Relaxed structures: P63/mmc Lu(0001) on R-3m KNdTe2(0001)

7 cells of Lu(0001) on 4 of KNdTe2(0001), with [1-540] along [1-210]; the film is strained by −0.7% and −0.7% in the plane and +0.5% along its normal. The learned potential PET-MAD placed the film on the substrate, for up to three pairs of terminations. DFT then relaxed up to 6 Å on each side of the interface, with the rest of the substrate held and the rest of the film rigid, and the same atoms of each slab alone.

The interface (K12Lu35Nd12Te24), relaxed in r2SCAN+rVV10:
83
Lattice="-9.1912 0 0 4.5956 -7.9598 0 0 0 50.4" pbc="T T F"
K -2.321 -3.996 7.008
K -4.619 -0.016 7.008
Te 0.023 -5.295 8.935
Te -2.275 -1.315 8.935
Te -4.619 -5.323 8.959
Te -6.917 -1.343 8.959
Nd -2.317 -6.646 10.772
Nd 2.315 -6.628 10.768
Nd -4.615 -2.666 10.772
Nd 0.017 -2.648 10.768
Te -2.298 -3.98 12.583
Te 2.298 -3.98 12.583
Te -4.596 0 12.583
Te 0 0 12.583
K -4.596 -5.307 14.869
K 0 -5.307 14.869
K -6.893 -1.327 14.869
K -2.298 -1.327 14.869
Te -2.298 -6.633 17.155
Te 2.298 -6.633 17.155
Te -4.596 -2.653 17.155
Te 0 -2.653 17.155
Nd -2.298 -3.98 18.926
Nd 2.298 -3.98 18.926
Nd -4.596 0 18.926
Nd 0 0 18.926
Te -4.596 -5.307 20.698
Te 0 -5.307 20.698
Te -6.893 -1.327 20.698
Te -2.298 -1.327 20.698
K -2.298 -6.633 22.984
K 2.298 -6.633 22.984
K -4.596 -2.653 22.984
K 0 -2.653 22.984
Te -2.298 -3.98 25.27
Te 2.298 -3.98 25.27
Te -4.596 0 25.27
Te 0 0 25.27
Nd -4.63 -5.322 26.953
Nd -6.912 -1.308 26.95
Nd -2.275 -1.314 27.047
Nd 0.022 -5.269 27.077
Te -4.755 -2.767 28.688
Te -2.456 -6.635 28.768
Te 2.425 -6.584 28.948
Te 0.195 -2.548 28.908
K -4.682 -0.075 30.218
K -2.286 -3.832 30.274
Lu 2.918 -7.189 32.187
Lu 0.958 -1.737 32.234
Lu -5.496 -3.843 32.414
Lu -2.925 -6.333 32.593
Lu 0.252 -5.001 32.891
Lu -2.216 -2.425 33.149
Lu -4.989 -0.523 33.237
Lu -4.41 -7.874 35.079
Lu 2.28 -5.545 35.271
Lu -3.704 -4.351 35.297
Lu -6.376 -2.183 35.403
Lu -1.158 -6.582 35.543
Lu -0.369 -3.213 35.538
Lu -3.052 -0.868 35.664
Lu 2.865 -7.405 38.173
Lu -3.043 -6.268 38.173
Lu 0.239 -5.131 38.173
Lu -5.669 -3.994 38.173
Lu -2.387 -2.857 38.173
Lu 0.896 -1.719 38.173
Lu -5.013 -0.582 38.173
Lu -4.354 -7.789 40.899
Lu -1.071 -6.652 40.899
Lu 2.212 -5.515 40.899
Lu -3.697 -4.378 40.899
Lu -0.414 -3.241 40.899
Lu -6.323 -2.103 40.899
Lu -3.041 -0.966 40.899
Lu 2.862 -7.412 43.544
Lu -3.047 -6.275 43.544
Lu 0.235 -5.138 43.544
Lu -5.673 -4.001 43.544
Lu -2.391 -2.864 43.544
Lu 0.892 -1.727 43.544
Lu -5.017 -0.59 43.544

The strained slab of P63/mmc Lu(0001) alone (Lu35), relaxed in r2SCAN+rVV10:
35
Lattice="-9.1912 0 0 4.5956 -7.9598 0 0 0 24" pbc="T T F"
Lu 2.896 -7.355 6.522
Lu -3.013 -6.218 6.522
Lu 0.27 -5.08 6.522
Lu -5.639 -3.943 6.522
Lu -2.356 -2.806 6.522
Lu 0.926 -1.669 6.522
Lu -4.982 -0.532 6.522
Lu -4.319 -7.716 9.242
Lu -1.037 -6.579 9.242
Lu 2.246 -5.442 9.242
Lu -3.663 -4.305 9.242
Lu -0.38 -3.168 9.242
Lu -6.289 -2.031 9.242
Lu -3.007 -0.893 9.242
Lu 2.905 -7.345 12
Lu -3.004 -6.208 12
Lu 0.278 -5.071 12
Lu -5.63 -3.934 12
Lu -2.348 -2.796 12
Lu 0.935 -1.659 12
Lu -4.974 -0.522 12
Lu -4.314 -7.729 14.726
Lu -1.032 -6.592 14.726
Lu 2.251 -5.455 14.726
Lu -3.658 -4.317 14.726
Lu -0.375 -3.18 14.726
Lu -6.284 -2.043 14.726
Lu -3.001 -0.906 14.726
Lu 2.901 -7.352 17.371
Lu -3.008 -6.215 17.371
Lu 0.275 -5.078 17.371
Lu -5.634 -3.941 17.371
Lu -2.352 -2.804 17.371
Lu 0.931 -1.667 17.371
Lu -4.978 -0.53 17.371
